Relaxed structures from a DFT study of the reaction GeH3* → GeH2* + H* (decomposition of an adsorbed fragment; the group's H moves to a surface Ge atom that is three or more bonds from its site, and its Ge atom bonds to a surface Ge atom that is two bonds from its site) at the two atoms of one dimer (Ge-GeH3 and Ge-H) on otherwise clean Si(001)-2×1, with its top layer of Ge

They can include metastable forms and reference structures, such as a clean host or a free molecule. Learned potentials proposed many of the starting structures, and made any amorphous part.

A slab (Ge17H36Si96), relaxed in r2SCAN+rVV10 with the first 64 atoms held:
149
Lattice="15.3748 0 0 0 15.3748 0 0 0 25" pbc="T T F"
H 1.922 0.789 6
H 5.766 0.789 6
H 9.609 0.789 6
H 13.453 0.789 6
H 1.922 3.055 6
H 5.766 3.055 6
H 9.609 3.055 6
H 13.453 3.055 6
H 1.922 4.633 6
H 5.766 4.633 6
H 9.609 4.633 6
H 13.453 4.633 6
H 1.922 6.899 6
H 5.766 6.899 6
H 9.609 6.899 6
H 13.453 6.899 6
H 1.922 8.476 6
H 5.766 8.476 6
H 9.609 8.476 6
H 13.453 8.476 6
H 1.922 10.742 6
H 5.766 10.742 6
H 9.609 10.742 6
H 13.453 10.742 6
H 1.922 12.32 6
H 5.766 12.32 6
H 9.609 12.32 6
H 13.453 12.32 6
H 1.922 14.586 6
H 5.766 14.586 6
H 9.609 14.586 6
H 13.453 14.586 6
Si 1.922 1.922 6.968
Si 5.766 1.922 6.968
Si 9.609 1.922 6.968
Si 13.453 1.922 6.968
Si 1.922 5.766 6.968
Si 5.766 5.766 6.968
Si 9.609 5.766 6.968
Si 13.453 5.766 6.968
Si 1.922 9.609 6.968
Si 5.766 9.609 6.968
Si 9.609 9.609 6.968
Si 13.453 9.609 6.968
Si 1.922 13.453 6.968
Si 5.766 13.453 6.968
Si 9.609 13.453 6.968
Si 13.453 13.453 6.968
Si 0 1.922 8.327
Si 3.844 1.922 8.327
Si 7.687 1.922 8.327
Si 11.531 1.922 8.327
Si 0 5.766 8.327
Si 3.844 5.766 8.327
Si 7.687 5.766 8.327
Si 11.531 5.766 8.327
Si 0 9.609 8.327
Si 3.844 9.609 8.327
Si 7.687 9.609 8.327
Si 11.531 9.609 8.327
Si 0 13.453 8.327
Si 3.844 13.453 8.327
Si 7.687 13.453 8.327
Si 11.531 13.453 8.327
Si 7.638 -0.001 9.695
Si 15.321 0 9.686
Si 3.892 3.846 9.691
Si 7.67 3.843 9.69
Si 11.558 3.85 9.703
Si 15.346 3.845 9.691
Si 3.856 7.681 9.679
Si 7.646 7.683 9.677
Si 11.569 7.672 9.665
Si 15.332 7.684 9.684
Si 3.89 11.539 9.676
Si 7.671 11.537 9.673
Si 11.597 11.545 9.666
Si 15.366 11.533 9.684
Si 3.865 15.372 9.695
Si 11.526 15.37 9.697
Si 9.616 7.65 10.921
Si 9.646 11.567 10.918
Si 1.897 0.003 10.965
Si 1.936 3.846 10.964
Si 9.604 3.859 11.004
Si 1.904 7.689 10.967
Si 1.949 11.534 10.966
Si 9.571 15.357 11.005
Si 13.42 0.004 11.12
Si 5.792 3.845 11.132
Si 13.458 3.851 11.136
Si 5.743 7.675 11.101
Si 13.441 7.674 11.116
Si 13.48 11.533 11.113
Si 5.78 11.554 11.101
Si 5.752 15.366 11.146
Si 9.717 9.609 12.132
Si 1.915 1.925 12.301
Si 9.596 1.92 12.325
Si 1.91 5.767 12.303
Si 9.593 5.79 12.346
Si 1.949 9.612 12.304
Si 9.543 13.423 12.345
Si 1.915 13.457 12.302
Si 5.758 9.613 12.443
Si 5.763 1.924 12.532
Si 13.44 1.92 12.527
Si 5.757 5.774 12.534
Si 13.419 5.769 12.544
Si 13.489 9.605 12.493
Si 13.453 13.453 12.512
Si 5.783 13.441 12.558
Si 7.862 9.618 13.468
Si 11.463 9.601 13.695
Si 0.066 1.794 13.796
Si 7.752 1.795 13.825
Si 3.76 2.052 13.798
Si 11.447 2.055 13.821
Si 3.756 5.635 13.794
Si 11.405 5.695 13.828
Si 0.06 5.898 13.796
Si 0.095 9.478 13.787
Si 3.805 9.741 13.796
Si 3.764 13.323 13.794
Si 11.438 13.406 13.77
Si 0.069 13.58 13.798
Si 7.729 5.866 13.871
Si 7.757 13.481 13.908
Ge 10.531 0.034 14.649
Ge 0.924 3.847 14.606
Ge 2.921 7.695 14.602
Ge 0.942 11.53 14.604
Ge 2.902 15.373 14.607
Ge 8.662 3.822 14.672
Ge 10.873 7.707 15.001
Ge 8.384 7.901 15.037
Ge 8.315 11.369 15.019
Ge 10.809 11.469 15.016
Ge 0.519 0.001 15.409
Ge 3.307 3.845 15.412
Ge 11.043 3.865 15.42
Ge 0.538 7.69 15.406
Ge 3.326 11.532 15.408
Ge 8.164 15.36 15.437
H 11.419 7.79 16.435
H 11.404 11.451 16.431
Ge 7.594 9.625 16.677
H 6.059 9.596 16.762
H 8.159 9.622 18.105
